Relaxed structures from a DFT study of the midpoint of the slip by 1/6[11-2] on (111) in a random fcc Al0.917Li0.083 alloy

They can include metastable forms and reference structures, such as a clean host or a free molecule. Learned potentials proposed many of the starting structures, and made any amorphous part.

The alloy (Al66Li6), relaxed in r2SCAN with the slip held at 50% of its length:
72
Lattice="8.4809 -4.8964 0 0 9.7929 0 -0.7067 0.408 13.942" pbc="T T T"
Al 2.115 -1.217 1.274
Al 4.955 -1.235 1.305
Al 7.784 -1.225 1.289
Al 0.712 1.223 1.306
Al 3.545 1.221 1.291
Al 6.36 1.233 1.321
Al 2.136 3.673 1.306
Al 4.945 3.68 1.303
Li 7.784 3.674 1.285
Al 0.694 6.122 1.269
Al 3.511 6.123 1.293
Al 6.352 6.121 1.299
Al 7.772 -2.874 3.61
Al 3.532 -0.414 3.603
Al 6.364 -0.411 3.612
Al 2.131 2.04 3.616
Al 7.787 2.049 3.607
Al 4.959 2.057 3.623
Al 0.714 4.492 3.601
Al 3.542 4.485 3.618
Li 6.357 4.486 3.614
Al 2.118 6.93 3.615
Al 4.951 6.928 3.608
Al 0.706 9.371 3.604
Al 3.538 -2.042 5.919
Al 6.368 -2.044 5.923
Al 2.122 0.404 5.912
Al 4.944 0.418 5.917
Al 7.779 0.414 5.915
Al 0.717 2.852 5.916
Li 3.537 2.862 5.926
Al 6.365 2.866 5.926
Al 2.129 5.293 5.922
Al 4.953 5.298 5.912
Al 7.774 5.291 5.92
Al 0.707 7.746 5.939
Al 4.95 -1.22 8.229
Al 7.781 -1.221 8.238
Al 0.695 1.207 8.23
Al 3.529 1.23 8.223
Al 6.367 1.238 8.231
Al 2.118 3.671 8.23
Al 4.946 3.671 8.224
Li 7.771 3.667 8.228
Al 0.709 6.119 8.234
Al 3.536 6.118 8.228
Al 6.364 6.111 8.231
Al 2.112 8.566 8.23
Al 4.945 -2.855 10.541
Al 7.77 -2.855 10.55
Al 3.525 -0.402 10.54
Al 6.363 -0.407 10.54
Al 4.947 2.049 10.549
Al 7.777 2.046 10.539
Al 2.11 2.054 10.54
Li 0.712 4.495 10.539
Al 3.526 4.492 10.535
Al 6.359 4.481 10.52
Al 2.114 6.937 10.545
Al 0.695 9.376 10.541
Al 2.11 0.417 12.833
Al 7.765 0.414 12.825
Al 2.113 5.313 12.848
Al 4.959 5.292 12.846
Al 7.781 -4.491 12.863
Al 3.53 -2.038 12.857
Al 6.352 -2.042 12.852
Al 4.934 0.406 12.863
Al 6.361 2.847 12.869
Al 0.7 2.874 12.853
Al 3.527 2.87 12.855
Li 0.7 7.75 12.852

The alloy (Al66Li6), relaxed in r2SCAN with the slip held at 50% of its length:
72
Lattice="8.4809 -4.8964 0 0 9.7929 0 0 -0.8161 13.9416" pbc="T T T"
Al 7.069 -4.104 1.203
Al 2.831 -1.639 1.208
Al 5.667 -1.634 1.212
Al 8.477 -1.63 1.208
Al 1.415 0.817 1.197
Al 4.237 0.806 1.207
Al 7.07 0.842 1.224
Al 2.82 3.268 1.209
Al 5.637 3.267 1.206
Al 1.422 5.717 1.218
Al 4.236 5.721 1.196
Li 0.011 8.168 1.237
Al 4.248 -1.638 3.595
Al 7.073 -1.636 3.599
Al 0.009 0.79 3.589
Al 2.838 0.825 3.603
Al 5.657 0.814 3.621
Al 1.406 3.265 3.591
Al 4.235 3.265 3.601
Li 7.055 3.253 3.587
Al 0.007 5.736 3.592
Al 2.828 5.707 3.607
Al 5.657 5.703 3.582
Al 1.438 8.156 3.607
Al 7.08 -3.269 5.905
Al 2.831 -0.812 5.901
Al 5.655 -0.811 5.912
Al 1.429 1.628 5.907
Li 4.242 1.64 5.91
Al 7.07 1.638 5.911
Al 0.004 4.079 5.907
Al 2.831 4.071 5.911
Al 5.659 4.074 5.892
Al 8.477 4.065 5.906
Al 1.408 6.524 5.925
Al 4.248 6.531 5.908
Al 5.663 -2.444 8.218
Al 1.403 -0.021 8.217
Al 4.242 0.008 8.21
Al 7.077 0.017 8.222
Al 0.008 2.445 8.223
Al 2.823 2.441 8.22
Li 8.477 2.444 8.221
Al 5.651 2.45 8.208
Al 1.409 4.894 8.222
Al 4.236 4.897 8.219
Al 7.072 4.887 8.214
Al 2.816 7.345 8.217
Al 8.478 -4.079 10.533
Al 4.237 -1.622 10.524
Al 7.079 -1.629 10.532
Al 2.816 0.821 10.528
Al 5.658 0.82 10.532
Li 1.415 3.265 10.522
Al 4.226 3.264 10.525
Al 7.065 3.262 10.51
Al 0.004 5.718 10.528
Al 2.814 5.716 10.534
Al 5.65 5.718 10.526
Al 1.401 8.156 10.533
Al 7.066 -3.26 12.837
Al 2.816 -0.829 12.836
Al 5.656 -0.816 12.843
Al 1.409 1.636 12.827
Al 4.24 1.631 12.839
Al 7.075 1.646 12.849
Al 0.01 4.098 12.838
Al 2.81 4.08 12.826
Al 5.644 4.082 12.828
Al 8.471 4.074 12.84
Li 1.407 6.529 12.846
Al 4.227 6.533 12.834

The alloy (Al66Li6), relaxed in r2SCAN with the slip held at 50% of its length:
72
Lattice="8.4809 -4.8964 0 0 9.7929 0 0.7067 0.408 13.943" pbc="T T T"
Al 5.655 -1.637 1.192
Al 8.481 -1.629 1.195
Al 1.402 0.799 1.197
Al 4.239 0.822 1.191
Al 7.08 0.841 1.197
Al 2.833 3.265 1.197
Al 5.664 3.27 1.186
Li 8.48 3.268 1.208
Al 1.416 5.729 1.196
Al 4.237 5.706 1.199
Al 7.065 5.695 1.2
Al 2.822 8.159 1.193
Al 8.476 -3.277 3.517
Al 4.237 -0.823 3.495
Al 7.075 -0.812 3.511
Al 2.829 1.634 3.514
Al 5.645 1.629 3.508
Al 8.498 1.637 3.506
Al 1.415 4.083 3.504
Al 4.246 4.08 3.512
Li 7.062 4.065 3.522
Al 2.844 6.531 3.529
Al 5.666 6.53 3.502
Al 1.422 8.965 3.51
Al 4.944 -2.045 5.885
Al 7.782 -2.03 5.905
Al 0.709 0.399 5.891
Al 3.551 0.405 5.888
Al 6.354 0.407 5.895
Al 2.126 2.855 5.89
Li 4.957 2.865 5.891
Al 7.781 2.857 5.902
Al 0.703 5.306 5.891
Al 3.533 5.291 5.906
Al 6.37 5.301 5.883
Al 2.123 7.746 5.919
Al 7.781 -3.687 8.2
Al 3.523 -1.227 8.209
Al 6.359 -1.214 8.206
Al 2.118 1.208 8.208
Al 4.943 1.232 8.196
Al 7.775 1.242 8.202
Al 0.711 3.672 8.217
Al 3.534 3.669 8.208
Al 6.36 3.67 8.203
Al 2.12 6.115 8.218
Al 4.947 6.117 8.197
Li 0.706 8.567 8.201
Al 6.356 -2.853 10.51
Al 2.109 -0.414 10.514
Al 4.947 -0.395 10.515
Al 7.784 -0.408 10.515
Al 0.706 2.037 10.524
Al 3.528 2.047 10.516
Al 6.363 2.045 10.52
Li 2.122 4.492 10.521
Al 4.93 4.491 10.511
Al 7.771 4.482 10.496
Al 0.708 6.943 10.514
Al 3.521 6.941 10.522
Al 4.932 -2.036 12.829
Al 7.768 -2.05 12.828
Al 0.697 0.399 12.829
Al 3.522 0.404 12.825
Al 6.362 0.411 12.832
Al 2.119 2.86 12.825
Al 4.949 2.861 12.828
Al 7.781 2.867 12.832
Al 0.711 5.319 12.82
Al 3.521 5.312 12.823
Al 6.351 5.305 12.813
Li 2.117 7.753 12.817

The alloy (Al66Li6), relaxed in r2SCAN with the slip held at 50% of its length:
72
Lattice="8.4809 -4.8964 0 0 9.7929 0 -0.7067 0.408 13.9399" pbc="T T T"
Al 5.651 -1.639 1.185
Al 1.404 0.801 1.185
Al 4.242 0.815 1.183
Al 7.081 0.84 1.185
Al 0.003 3.27 1.188
Al 2.832 3.269 1.189
Al 5.666 3.271 1.185
Al 1.414 5.725 1.186
Al 4.238 5.707 1.186
Al 7.063 5.701 1.187
Li 0.001 8.168 1.184
Al 2.817 8.153 1.184
Al 4.234 -0.819 3.494
Al 7.065 -0.818 3.489
Al -0.004 1.616 3.496
Al 2.834 1.639 3.504
Al 5.663 1.644 3.498
Al 1.421 4.087 3.499
Al 4.253 4.074 3.513
Li 7.07 4.072 3.499
Al 0.009 6.533 3.49
Al 2.834 6.523 3.509
Al 5.661 6.516 3.499
Al 1.413 8.968 3.496
Al 4.241 -2.446 5.819
Al 7.074 -2.444 5.805
Al 0.002 0.001 5.804
Al 2.825 -0.002 5.793
Al 5.65 -0.008 5.803
Al 1.425 2.448 5.814
Li 4.257 2.443 5.812
Al 7.068 2.432 5.793
Al 0.011 4.896 5.784
Al 2.838 4.902 5.827
Al 5.667 4.89 5.81
Al 1.394 7.347 5.833
Al 6.36 -3.672 8.196
Al 2.115 -1.219 8.19
Al 4.957 -1.225 8.198
Al 7.781 -1.226 8.191
Al 0.698 1.204 8.199
Al 3.535 1.219 8.183
Al 6.36 1.238 8.181
Al 2.14 3.66 8.195
Al 4.947 3.684 8.192
Li 7.767 3.669 8.17
Al 0.698 6.107 8.189
Al 3.519 6.135 8.217
Al 7.771 -2.855 10.511
Al 4.942 -2.85 10.509
Al 3.532 -0.4 10.504
Al 6.372 -0.407 10.501
Al 2.117 2.047 10.503
Al 4.954 2.049 10.511
Al 7.777 2.049 10.491
Li 0.702 4.493 10.502
Al 3.519 4.487 10.504
Al 6.359 4.484 10.48
Al 2.103 6.937 10.511
Al 0.695 9.375 10.499
Al 6.359 -2.043 12.82
Al 2.106 0.4 12.81
Al 4.951 0.408 12.814
Al 7.779 0.421 12.804
Al 0.708 2.861 12.809
Al 3.539 2.862 12.817
Al 6.367 2.868 12.814
Al 2.107 5.31 12.808
Al 4.937 5.306 12.8
Al 7.763 5.299 12.813
Li 0.7 7.75 12.812
Al 3.516 7.756 12.813

The alloy (Al66Li6), relaxed in r2SCAN with the slip held at 50% of its length:
72
Lattice="8.4809 -4.8964 0 0 9.7929 0 0 -0.8161 13.9417" pbc="T T T"
Al 7.068 -4.091 1.172
Al 2.814 -1.64 1.169
Al 5.653 -1.639 1.173
Al 1.404 0.806 1.175
Al 4.245 0.818 1.168
Al 7.084 0.837 1.171
Al 0.003 3.266 1.172
Al 2.827 3.27 1.173
Al 5.666 3.273 1.169
Al 1.411 5.725 1.171
Al 4.234 5.704 1.173
Li 0.004 8.166 1.174
Al 5.665 -3.276 3.484
Al 8.48 -3.274 3.484
Al 1.41 -0.826 3.485
Al 4.234 -0.824 3.479
Al 7.068 -0.813 3.484
Al 2.831 1.633 3.487
Al 5.664 1.642 3.489
Al 1.416 4.088 3.484
Al 4.253 4.072 3.495
Li 7.07 4.074 3.483
Al 0.01 6.537 3.48
Al 2.833 6.52 3.496
Al 4.246 -2.457 5.799
Al 7.078 -2.445 5.794
Al 0.004 -0.008 5.795
Al 2.825 -0.002 5.791
Al 5.641 0.005 5.793
Al 1.42 2.452 5.782
Li 4.242 2.451 5.795
Al 7.077 2.454 5.797
Al 0.004 4.904 5.795
Al 2.833 4.881 5.801
Al 5.671 4.885 5.786
Al 1.412 7.34 5.819
Al 7.071 -4.09 8.101
Al 2.818 -1.642 8.121
Al 5.656 -1.629 8.11
Al 8.474 -1.623 8.105
Al 1.399 0.826 8.098
Al 4.233 0.812 8.098
Al 7.062 0.837 8.104
Al 2.827 3.259 8.099
Al 5.653 3.257 8.09
Al 1.42 5.698 8.118
Al 4.253 5.707 8.106
Li 0.011 8.16 8.122
Al 8.48 -4.094 10.49
Al 4.244 -1.634 10.5
Al 7.075 -1.623 10.489
Al 2.824 0.818 10.488
Al 5.644 0.819 10.498
Al 8.471 0.835 10.481
Li 1.409 3.26 10.477
Al 4.228 3.274 10.484
Al 7.054 3.27 10.464
Al 2.826 5.705 10.501
Al 5.656 5.729 10.492
Al 1.413 8.152 10.502
Al 7.07 -3.269 12.805
Al 2.808 -0.824 12.806
Al 5.657 -0.813 12.805
Al 1.413 1.635 12.796
Al 4.236 1.641 12.798
Al 7.072 1.645 12.801
Al 0.005 4.085 12.794
Al 2.812 4.086 12.793
Al 5.647 4.09 12.787
Al 8.476 4.075 12.814
Li 1.406 6.519 12.79
Al 4.232 6.534 12.807

The alloy (Al66Li6), relaxed in r2SCAN with the slip held at 50% of its length:
72
Lattice="8.4809 -4.8964 0 0 9.7929 0 0.7067 0.408 13.9389" pbc="T T T"
Al 1.415 5.728 1.147
Al 5.655 -1.631 1.162
Al 8.485 -1.631 1.167
Al 1.405 0.799 1.159
Al 4.241 0.813 1.168
Al 7.079 0.844 1.157
Al 2.826 3.268 1.158
Al 5.657 3.268 1.162
Li 8.483 3.269 1.152
Al 4.242 5.711 1.16
Al 7.07 5.7 1.16
Al 2.817 8.151 1.167
Al 8.479 -3.285 3.472
Al 4.239 -0.819 3.473
Al 7.066 -0.812 3.468
Al 2.83 1.634 3.475
Al 5.661 1.643 3.479
Al 8.489 1.641 3.464
Al 1.418 4.085 3.47
Al 4.249 4.076 3.48
Li 7.068 4.072 3.481
Al 2.835 6.523 3.486
Al 5.667 6.518 3.47
Al 1.412 8.965 3.467
Al 7.074 -2.447 5.781
Al 2.83 0.002 5.777
Al 5.65 0.009 5.783
Al 8.483 0.007 5.777
Al 1.419 2.446 5.783
Li 4.241 2.451 5.778
Al 7.075 2.452 5.784
Al 2.835 4.886 5.794
Al 5.662 4.883 5.775
Al 8.484 4.883 5.782
Al 1.413 7.342 5.804
Al 4.248 7.342 5.787
Al 5.653 -1.626 8.091
Al 8.489 -1.631 8.099
Al 1.407 0.801 8.094
Al 4.236 0.823 8.085
Al 7.074 0.827 8.092
Al 2.827 3.259 8.092
Al 5.657 3.26 8.081
Li 8.48 3.258 8.099
Al 1.41 5.712 8.113
Al 4.238 5.709 8.098
Al 7.07 5.704 8.087
Al 2.815 8.166 8.088
Al 8.472 -3.258 10.406
Al 4.224 -0.812 10.405
Al 7.074 -0.812 10.408
Al 2.828 1.638 10.402
Al 5.653 1.623 10.404
Al 8.496 1.65 10.409
Li 1.421 4.07 10.398
Al 4.239 4.067 10.405
Al 7.055 4.08 10.381
Al 2.816 6.537 10.413
Al 5.644 6.533 10.392
Al 1.401 8.989 10.397
Al 4.938 -2.04 12.788
Al 7.781 -2.039 12.791
Al 0.688 0.402 12.789
Al 3.539 0.408 12.798
Al 6.366 0.413 12.797
Al 2.119 2.844 12.779
Al 4.957 2.855 12.793
Al 7.764 2.877 12.793
Al 0.709 5.315 12.773
Al 3.512 5.293 12.775
Al 6.343 5.308 12.769
Li 2.115 7.767 12.78
